Relaxed crystal structures

AcNb4O6 (P4/mmm), relaxed in r2SCAN:
{"group": "P4/mmm", "cell": {"a": 4.21, "c": 8.021}, "sites": [["Ac", "1a", 0, 0, 0], ["Nb", "2e", 0, 0.5, 0.5], ["Nb", "2h", 0.5, 0.5, 0.2591], ["O", "1b", 0, 0, 0.5], ["O", "1c", 0.5, 0.5, 0], ["O", "4i", 0, 0.5, 0.2312]]}
